Relaxed structures: Fm-3m NaCl(100) on I-4 ZnIn2Te4(100)

10 cells of NaCl(100) on 2 of ZnIn2Te4(100), with [021] along [010]; the film is strained by −0.2% and −0.9% in the plane and +0.5% along its normal. The learned potential PET-MAD placed the film on the substrate, for up to three pairs of terminations. DFT then relaxed up to 6 Å on each side of the interface, with the rest of the substrate held and the rest of the film rigid, and the same atoms of each slab alone.

The interface (70 Cl, 32 In, 70 Na, 64 Te and 16 Zn atoms), relaxed in r2SCAN+rVV10:
252
Lattice="12.3058 0 0 0 12.3832 0 0 0 60.48" pbc="T T F"
Te 4.676 10.902 7.628
Te 10.829 10.902 7.628
Te 1.627 7.568 7.694
Te 7.78 7.568 7.694
In 0.036 9.179 9.199
In 6.189 9.179 9.199
Zn 2.68 6.663 9.788
Zn 8.833 6.663 9.788
In 3.502 11.873 9.842
In 9.655 11.873 9.842
Te 1.449 4.566 10.776
Te 7.602 4.566 10.776
Te 4.843 1.67 10.907
Te 10.996 1.67 10.907
Te 4.487 7.923 11.137
Te 10.64 7.923 11.137
Te 1.483 10.669 11.233
Te 7.636 10.669 11.233
Zn 0.001 0.03 12.571
Zn 6.154 0.03 12.571
In 3.058 3.113 12.566
In 9.211 3.113 12.566
In 6.142 6.186 12.57
In 12.295 6.186 12.57
Te 4.524 10.746 13.872
Te 10.677 10.746 13.872
Te 1.766 7.829 14.009
Te 7.919 7.829 14.009
Te 1.31 1.637 14.19
Te 7.463 1.637 14.19
Te 4.705 4.555 14.327
Te 10.859 4.555 14.327
In 3.077 0 15.638
In 9.229 0 15.638
Zn 3.077 6.192 15.638
Zn 9.229 6.192 15.638
In 0 9.287 15.638
In 6.153 9.287 15.638
Te 1.447 4.555 16.948
Te 7.6 4.555 16.948
Te 4.843 1.637 17.085
Te 10.996 1.637 17.085
Te 4.387 7.829 17.267
Te 10.54 7.829 17.267
Te 1.629 10.746 17.404
Te 7.782 10.746 17.404
Zn 0 0 18.714
Zn 6.153 0 18.714
In 3.077 3.096 18.714
In 9.229 3.096 18.714
In 0 6.192 18.714
In 6.153 6.192 18.714
Te 4.524 10.746 20.024
Te 10.677 10.746 20.024
Te 1.766 7.829 20.162
Te 7.919 7.829 20.162
Te 1.31 1.637 20.343
Te 7.463 1.637 20.343
Te 4.705 4.555 20.48
Te 10.859 4.555 20.48
In 3.077 0 21.791
In 9.229 0 21.791
Zn 3.077 6.192 21.791
Zn 9.229 6.192 21.791
In 0 9.287 21.791
In 6.153 9.287 21.791
Te 1.447 4.555 23.101
Te 7.6 4.555 23.101
Te 4.843 1.637 23.238
Te 10.996 1.637 23.238
Te 4.387 7.829 23.42
Te 10.54 7.829 23.42
Te 1.629 10.746 23.557
Te 7.782 10.746 23.557
Zn 0 0 24.867
Zn 6.153 0 24.867
In 3.077 3.096 24.867
In 9.229 3.096 24.867
In 0 6.192 24.867
In 6.153 6.192 24.867
Te 4.524 10.746 26.177
Te 10.677 10.746 26.177
Te 1.766 7.829 26.314
Te 7.919 7.829 26.314
Te 1.31 1.637 26.496
Te 7.463 1.637 26.496
Te 4.705 4.555 26.633
Te 10.859 4.555 26.633
Zn 3.082 6.234 27.935
Zn 9.231 6.226 27.943
In 0.008 9.293 27.938
In 6.171 9.307 27.944
In 3.081 12.366 27.944
In 9.228 12.371 27.944
Te 10.887 1.754 29.321
Te 1.619 4.468 29.256
Te 7.771 4.455 29.256
Te 4.727 1.715 29.391
Te 10.563 7.848 29.607
Te 4.394 7.867 29.607
Te 1.617 10.74 29.731
Te 7.77 10.754 29.746
In 5.733 5.652 30.616
Zn 0.354 0.456 30.662
Zn 6.538 0.482 30.748
In 11.932 5.664 30.676
In 3.022 2.975 31.326
In 9.231 2.993 31.328
Te 7.74 1.278 32.811
Te 1.319 1.431 32.759
Te 4.655 4.614 32.845
Te 10.596 4.868 32.865
Cl 10.357 1.437 35.999
Cl 0.495 6.398 35.974
Cl 4.202 7.622 36.014
Cl 7.884 8.851 35.985
Cl 11.582 10.104 35.981
Cl 2.97 11.329 36.032
Na 0.522 0.209 36.099
Cl 6.634 0.152 36.095
Na 4.195 1.413 36.149
Na 7.87 2.638 36.108
Cl 1.781 2.71 36.122
Na 11.608 3.889 36.08
Cl 9.094 5.127 36.061
Na 2.962 5.176 36.144
Na 10.34 7.626 36.107
Na 1.734 8.87 36.114
Na 5.42 10.084 36.137
Na 9.123 11.344 36.076
Cl 5.425 3.893 36.162
Na 6.652 6.38 36.157
Na 10.352 1.433 38.829
Na 0.497 6.383 38.832
Na 7.891 8.866 38.834
Na 11.579 10.104 38.828
Na 2.963 11.335 38.846
Cl 0.503 0.192 38.862
Na 6.658 0.186 38.873
Cl 4.195 1.42 38.898
Na 1.739 2.675 38.881
Cl 7.892 2.66 38.876
Na 5.425 3.902 38.899
Cl 11.579 3.912 38.858
Na 9.117 5.137 38.861
Cl 2.961 5.164 38.889
Cl 6.66 6.392 38.886
Na 4.194 7.625 38.851
Cl 10.347 7.624 38.857
Cl 1.729 8.858 38.862
Cl 5.425 10.088 38.879
Cl 9.123 11.334 38.853
Na 0.503 0.193 41.659
Cl 6.656 0.193 41.659
Na 4.195 1.431 41.659
Cl 10.348 1.431 41.659
Cl 1.734 2.669 41.659
Na 7.887 2.669 41.659
Cl 5.426 3.908 41.659
Na 11.578 3.908 41.659
Na 2.964 5.146 41.659
Cl 9.117 5.146 41.659
Cl 0.503 6.384 41.659
Na 6.656 6.384 41.659
Cl 4.195 7.622 41.659
Na 10.348 7.622 41.659
Na 1.734 8.861 41.659
Cl 7.887 8.861 41.659
Na 5.426 10.099 41.659
Cl 11.578 10.099 41.659
Cl 2.964 11.338 41.659
Na 9.117 11.338 41.659
Cl 0.503 0.193 44.447
Na 6.656 0.193 44.447
Cl 4.195 1.431 44.447
Na 10.348 1.431 44.447
Na 1.734 2.669 44.447
Cl 7.887 2.669 44.447
Na 5.426 3.908 44.447
Cl 11.578 3.908 44.447
Cl 2.964 5.146 44.447
Na 9.117 5.146 44.447
Na 0.503 6.384 44.447
Cl 6.656 6.384 44.447
Na 4.195 7.622 44.447
Cl 10.348 7.622 44.447
Cl 1.734 8.861 44.447
Na 7.887 8.861 44.447
Cl 5.426 10.099 44.447
Na 11.578 10.099 44.447
Na 2.964 11.338 44.447
Cl 9.117 11.338 44.447
Na 0.503 0.193 47.236
Cl 6.656 0.193 47.236
Na 4.195 1.431 47.236
Cl 10.348 1.431 47.236
Cl 1.734 2.669 47.236
Na 7.887 2.669 47.236
Cl 5.426 3.908 47.236
Na 11.578 3.908 47.236
Na 2.964 5.146 47.236
Cl 9.117 5.146 47.236
Cl 0.503 6.384 47.236
Na 6.656 6.384 47.236
Cl 4.195 7.622 47.236
Na 10.348 7.622 47.236
Na 1.734 8.861 47.236
Cl 7.887 8.861 47.236
Na 5.426 10.099 47.236
Cl 11.578 10.099 47.236
Cl 2.964 11.338 47.236
Na 9.117 11.338 47.236
Cl 0.506 0.192 50.012
Na 6.668 0.197 50.042
Cl 4.198 1.431 50.012
Na 10.36 1.436 50.042
Na 1.746 2.674 50.042
Cl 7.89 2.669 50.012
Na 5.437 3.912 50.042
Cl 11.582 3.907 50.012
Cl 2.968 5.145 50.012
Na 9.129 5.151 50.042
Na 0.515 6.389 50.042
Cl 6.659 6.384 50.012
Na 4.207 7.627 50.042
Cl 10.351 7.622 50.012
Cl 1.737 8.86 50.012
Na 7.899 8.866 50.042
Cl 5.429 10.099 50.012
Na 11.59 10.104 50.042
Na 2.976 11.342 50.042
Cl 9.12 11.337 50.012
Na 0.508 0.192 52.757
Na 4.2 1.43 52.757
Na 7.892 2.668 52.757
Na 11.583 3.906 52.757
Na 2.969 5.145 52.757
Na 6.661 6.383 52.757
Na 10.353 7.621 52.757
Na 1.739 8.86 52.757
Na 5.431 10.098 52.757
Na 9.122 11.336 52.757
Cl 6.66 0.19 52.866
Cl 10.352 1.429 52.866
Cl 1.738 2.667 52.866
Cl 5.429 3.905 52.866
Cl 9.121 5.144 52.866
Cl 0.507 6.382 52.866
Cl 4.199 7.62 52.866
Cl 7.891 8.858 52.866
Cl 11.582 10.097 52.866
Cl 2.968 11.335 52.866

The strained slab of Fm-3m NaCl(100) alone (70 Cl and 70 Na atoms), relaxed in r2SCAN+rVV10:
140
Lattice="12.3058 0 0 0 12.3832 0 0 0 30.24" pbc="T T F"
Cl 6.656 0.186 6.709
Cl 10.346 1.433 6.704
Cl 1.733 2.672 6.704
Cl 5.429 3.909 6.703
Cl 9.119 5.147 6.712
Cl 0.503 6.387 6.703
Cl 4.194 7.627 6.706
Cl 7.888 8.86 6.71
Cl 11.573 10.105 6.706
Cl 2.961 11.341 6.706
Na 0.505 0.201 6.812
Na 4.199 1.43 6.821
Na 7.882 2.667 6.816
Na 11.576 3.906 6.816
Na 2.967 5.152 6.817
Na 6.659 6.383 6.817
Na 10.349 7.625 6.817
Na 1.733 8.866 6.814
Na 5.434 10.105 6.818
Na 9.127 11.339 6.815
Na 6.657 0.192 9.523
Na 10.345 1.435 9.521
Na 1.73 2.671 9.52
Na 5.426 3.913 9.521
Na 9.12 5.149 9.52
Na 0.504 6.383 9.513
Na 4.194 7.629 9.52
Na 7.885 8.865 9.52
Na 11.577 10.102 9.52
Na 2.961 11.34 9.513
Cl 0.499 0.195 9.552
Cl 4.187 1.434 9.554
Cl 7.883 2.671 9.555
Cl 11.575 3.909 9.554
Cl 2.963 5.148 9.554
Cl 6.654 6.386 9.556
Cl 10.349 7.623 9.556
Cl 1.729 8.861 9.553
Cl 5.421 10.103 9.554
Cl 9.115 11.338 9.556
Na 0.498 0.197 12.33
Cl 6.651 0.197 12.33
Na 4.19 1.436 12.33
Cl 10.343 1.436 12.33
Cl 1.729 2.674 12.33
Na 7.882 2.674 12.33
Cl 5.421 3.912 12.33
Na 11.574 3.912 12.33
Na 2.959 5.151 12.33
Cl 9.112 5.151 12.33
Cl 0.498 6.389 12.33
Na 6.651 6.389 12.33
Cl 4.19 7.627 12.33
Na 10.343 7.627 12.33
Na 1.729 8.866 12.33
Cl 7.882 8.866 12.33
Na 5.421 10.104 12.33
Cl 11.574 10.104 12.33
Cl 2.959 11.342 12.33
Na 9.112 11.342 12.33
Cl 0.498 0.197 15.119
Na 6.651 0.197 15.119
Cl 4.19 1.436 15.119
Na 10.343 1.436 15.119
Na 1.729 2.674 15.119
Cl 7.882 2.674 15.119
Na 5.421 3.912 15.119
Cl 11.574 3.912 15.119
Cl 2.959 5.151 15.119
Na 9.112 5.151 15.119
Na 0.498 6.389 15.119
Cl 6.651 6.389 15.119
Na 4.19 7.627 15.119
Cl 10.343 7.627 15.119
Cl 1.729 8.866 15.119
Na 7.882 8.866 15.119
Cl 5.421 10.104 15.119
Na 11.574 10.104 15.119
Na 2.959 11.342 15.119
Cl 9.112 11.342 15.119
Na 0.498 0.197 17.908
Cl 6.651 0.197 17.908
Na 4.19 1.436 17.908
Cl 10.343 1.436 17.908
Cl 1.729 2.674 17.908
Na 7.882 2.674 17.908
Cl 5.421 3.912 17.908
Na 11.574 3.912 17.908
Na 2.959 5.151 17.908
Cl 9.112 5.151 17.908
Cl 0.498 6.389 17.908
Na 6.651 6.389 17.908
Cl 4.19 7.627 17.908
Na 10.343 7.627 17.908
Na 1.729 8.866 17.908
Cl 7.882 8.866 17.908
Na 5.421 10.104 17.908
Cl 11.574 10.104 17.908
Cl 2.959 11.342 17.908
Na 9.112 11.342 17.908
Cl 0.501 0.197 20.684
Na 6.663 0.202 20.713
Cl 4.193 1.435 20.684
Na 10.355 1.44 20.713
Na 1.741 2.679 20.713
Cl 7.885 2.674 20.684
Na 5.432 3.917 20.713
Cl 11.577 3.912 20.684
Cl 2.963 5.15 20.684
Na 9.124 5.155 20.713
Na 0.51 6.394 20.713
Cl 6.655 6.388 20.684
Na 4.202 7.632 20.713
Cl 10.346 7.627 20.684
Cl 1.732 8.865 20.684
Na 7.894 8.87 20.713
Cl 5.424 10.103 20.684
Na 11.585 10.108 20.713
Na 2.971 11.347 20.713
Cl 9.116 11.342 20.684
Na 0.503 0.196 23.428
Na 4.195 1.435 23.428
Na 7.887 2.673 23.428
Na 11.579 3.911 23.428
Na 2.964 5.149 23.428
Na 6.656 6.388 23.428
Na 10.348 7.626 23.428
Na 1.734 8.864 23.428
Na 5.426 10.103 23.428
Na 9.117 11.341 23.428
Cl 6.655 0.195 23.537
Cl 10.347 1.433 23.537
Cl 1.733 2.672 23.537
Cl 5.424 3.91 23.537
Cl 9.116 5.148 23.537
Cl 0.502 6.386 23.537
Cl 4.194 7.625 23.537
Cl 7.886 8.863 23.537
Cl 11.577 10.101 23.537
Cl 2.963 11.34 23.537
